Trigonal Tl7InTe4 from first principles

This crystal was modelled from In2Te (P-3m1; itself a constructed crystal) by replacing 87.5% of the In by Tl in an ordered pattern.

The geometry is from r2SCAN (VASP, 450 eV cutoff) under symmetry constraints. Single-point runs followed with the hybrid HSE06 (VASP). Values from PBEsol (VASP) and the machine-learned potential PET-OMAD-S follow a separate relaxation.

Computing times, on virtual CPUs of a shared Intel Xeon server
Method | k-points | One run
r2SCAN (VASP) | 5×4×4 | not given
r2SCAN (GPAW) | 5×4×4 | 16 min on 6 CPUs
PBEsol (VASP) | 5×4×4 | not given
mBEEF (VASP) | 5×4×4 | not given
HSE06 (VASP) | 3×2×2 | not given
PET-OMAD-S | n/a | under 1 s on 1 CPU
One run is the wall time to compute the 12-atom cell from scratch, at fixed geometry with those k-points, plus any analysis of its bands, orbitals and charges, which differs between methods.

Spin-orbit coupling is left out of the properties listed below, though the crystal holds Te and Tl.

The crystal is trigonal (P3m1). Its primitive cell in fractional coordinates:
a, b, c = 5.317, 9.643, 9.643 Å; α, β, γ = 120°, 90°, 90°
Tl 0.3177 0.1388 0.3194
Tl 0.3113 0.1667 0.8333
Tl 0.3177 0.6806 0.3194
Tl 0.3177 0.6806 0.8612
Tl 0.6854 0.3459 0.1918
Tl 0.6854 0.3459 0.6541
Tl 0.6854 0.8082 0.6541
In 0.7089 0.8333 0.1667
Te 0.9776 0.9975 0.0025
Te 0.9776 0.9975 0.495
Te 0.9776 0.505 0.0025
Te 0.0378 0.5 0.5

At 0 K, PET-OMAD-S finds no imaginary vibration in a supercell of 24 atoms.

Property | Method and value
Band gap (eV) | r2SCAN gives 0.25, HSE06 gives 0.34, PBEsol gives 0.00
Formation energy (eV/atom) | r2SCAN gives −0.339, PBEsol gives −0.211, PET-OMAD-S gives −0.210
Volume per atom (Å³) | r2SCAN gives 35.68, PBEsol gives 33.07, PET-OMAD-S gives 32.96
Bulk modulus (GPa) | PET-OMAD-S gives 22